Relaxed point defects in CuInSnSe4 (I-4)

Each is one defect in a periodic cell, named by the atoms that it adds and removes. Nearby atoms may have rearranged, and its site needn't be the most stable one. Unless it was free, the lattice is the bulk crystal's, which may come from another functional.

One interstitial Ga atom (Cu8GaIn8Se32Sn8, charge +3), relaxed in r2SCAN:
57
Lattice="-11.5549 0 0 0 -11.5549 0 -5.7774 -5.7774 11.3525" pbc="T T T"
Se -1.381 -10.287 1.434
Se -10.114 -7.081 1.357
Se -7.151 -4.488 1.353
Se -4.312 -1.296 1.426
Se -7.22 -10.33 1.471
Se -4.266 -7.055 1.458
Se -1.44 -4.535 1.465
Se -10.039 -1.258 1.462
Sn -5.673 -8.748 2.742
Sn -11.581 -2.843 2.74
Ga -8.619 -5.791 2.821
Sn -11.563 -8.745 2.922
Sn -5.677 -2.846 2.917
Se -13.131 -13.009 4.206
Se -7.377 -12.972 4.175
Se -9.871 -10.17 4.191
Se -4.128 -10.125 4.227
Se -13.16 -7.191 4.17
Se -4.088 -4.398 4.178
Se -7.321 -7.274 4.286
Se -9.927 -4.316 4.283
Cu -14.415 -2.921 5.65
Cu -8.521 -14.382 5.72
In -11.506 -11.586 5.697
In -5.747 -11.568 5.702
Cu -14.385 -8.667 5.655
Cu -8.727 -8.742 5.725
In -11.584 -5.906 5.78
In -5.666 -5.691 5.782
Se -10.066 -13.208 7.147
Se -4.299 -13.21 7.117
Se -12.949 -9.944 7.116
Se -7.186 -9.941 7.145
Se -4.285 -7.42 7.131
Se -12.958 -4.167 7.121
Se -10.073 -7.438 7.202
Se -7.18 -4.152 7.189
Sn -14.404 -11.576 8.458
Sn -8.629 -11.572 8.512
Sn -14.405 -5.786 8.506
Sn -8.625 -5.792 8.556
Se -12.758 -13.04 9.798
Se -16.061 -10.111 9.785
Se -10.279 -10.116 9.849
Se -16.038 -15.881 9.864
Se -10.266 -15.883 9.877
Se -6.99 -13.027 9.859
Se -12.78 -7.251 9.864
Se -6.995 -7.262 9.883
In -14.303 -14.523 11.237
In -14.523 -8.614 11.219
In -8.614 -14.459 11.316
Cu -11.453 -11.675 11.274
Cu -5.814 -11.466 11.274
In -8.646 -8.694 11.312
Cu -17.277 -5.807 11.337
Cu -11.539 -5.785 11.337

One interstitial Ga atom (Cu8GaIn8Se32Sn8, charge +1), relaxed in r2SCAN:
57
Lattice="-11.5549 0 0 0 -11.5549 0 -5.7774 -5.7774 11.3525" pbc="T T T"
Se -7.587 -10.616 1.419
Se -4.325 -7.051 1.419
Se -1.439 -4.516 1.426
Se -9.731 -0.95 1.412
Se -1.396 -10.307 1.458
Se -10.081 -7.076 1.456
Se -7.232 -4.494 1.453
Se -4.354 -1.257 1.45
Sn -5.984 -8.847 2.694
Sn -11.38 -2.675 2.697
Sn -11.491 -8.714 2.807
Ga -2.896 -5.774 2.846
Sn -5.827 -2.848 2.795
Se -4.189 -10.132 4.146
Se -9.905 -4.342 4.148
Se -13.167 -12.956 4.177
Se -7.448 -7.195 4.173
Se -7.354 -13.035 4.304
Se -9.987 -10.071 4.345
Se -13.131 -7.249 4.339
Se -4.21 -4.312 4.351
Cu -14.328 -14.353 5.717
In -11.634 -11.583 5.733
In -5.711 -11.524 5.697
Cu -3.013 -8.766 5.718
Cu -8.641 -8.594 5.722
Cu -8.703 -2.941 5.704
In -5.924 -5.932 5.778
In -11.414 -5.623 5.754
Se -10.123 -13.186 7.15
Se -7.208 -9.928 7.138
Se -4.316 -13.161 7.176
Se -13.03 -9.936 7.194
Se -10.105 -7.36 7.197
Se -4.348 -7.431 7.182
Se -7.236 -4.171 7.19
Se -12.981 -4.132 7.174
Sn -8.651 -11.566 8.478
Sn -14.434 -5.787 8.502
Sn -14.462 -11.549 8.588
Sn -8.675 -5.76 8.612
Se -16.107 -15.832 9.727
Se -12.761 -7.288 9.743
Se -7.001 -13.046 9.802
Se -10.303 -10.082 9.786
Se -12.827 -13.016 9.944
Se -10.31 -15.858 9.994
Se -16.082 -10.073 9.959
Se -7.036 -7.228 9.977
Cu -17.201 -17.296 11.33
In -14.476 -14.545 11.309
In -8.555 -14.455 11.322
Cu -17.311 -11.661 11.323
Cu -11.563 -11.46 11.312
In -8.758 -8.666 11.309
In -14.398 -8.58 11.317
Cu -11.671 -5.825 11.344

One interstitial Ga atom (Cu8GaIn8Se32Sn8, charge +2, atomic moments summing to 0.7 μB), relaxed in r2SCAN:
57
Lattice="-11.5549 0 0 0 -11.5549 0 -5.7774 -5.7774 11.3525" pbc="T T T"
Se -7.397 -10.438 1.447
Se -4.366 -7.082 1.395
Se -1.403 -4.471 1.394
Se -9.925 -1.122 1.446
Se -1.431 -10.309 1.467
Se -10.081 -7.055 1.457
Se -7.24 -4.503 1.458
Se -4.335 -1.245 1.452
Sn -5.924 -8.803 2.85
Sn -11.486 -8.721 2.778
Ga -2.891 -5.768 2.812
Sn -5.832 -2.835 2.771
Sn -11.415 -2.742 2.851
Se -13.173 -12.935 4.188
Se -4.165 -10.168 4.178
Se -7.46 -7.181 4.189
Se -9.881 -4.374 4.176
Se -7.373 -13.021 4.268
Se -9.963 -10.087 4.296
Se -13.138 -7.251 4.305
Se -4.199 -4.303 4.319
Cu -14.327 -14.355 5.712
In -5.741 -11.564 5.719
In -11.598 -11.546 5.738
Cu -3.014 -8.753 5.712
Cu -8.645 -8.626 5.712
Cu -8.693 -2.925 5.695
In -5.888 -5.901 5.779
In -11.451 -5.657 5.766
Se -10.119 -13.181 7.142
Se -7.207 -9.934 7.141
Se -4.311 -13.186 7.172
Se -13.028 -9.916 7.178
Se -10.108 -7.382 7.177
Se -4.342 -7.421 7.184
Se -7.226 -4.159 7.172
Se -12.99 -4.137 7.176
Sn -8.656 -11.566 8.487
Sn -14.438 -5.783 8.528
Sn -14.455 -11.547 8.559
Sn -8.672 -5.766 8.573
Se -16.094 -15.854 9.806
Se -7.005 -13.038 9.809
Se -10.31 -10.089 9.797
Se -12.785 -7.266 9.811
Se -10.307 -15.859 9.935
Se -12.817 -13.009 9.907
Se -16.09 -10.083 9.911
Se -7.037 -7.23 9.931
Cu -17.262 -17.318 11.348
In -14.453 -14.495 11.314
In -8.561 -14.481 11.287
Cu -17.294 -11.655 11.307
Cu -11.589 -11.461 11.302
In -14.429 -8.623 11.318
In -8.765 -8.633 11.275
Cu -11.624 -5.799 11.344
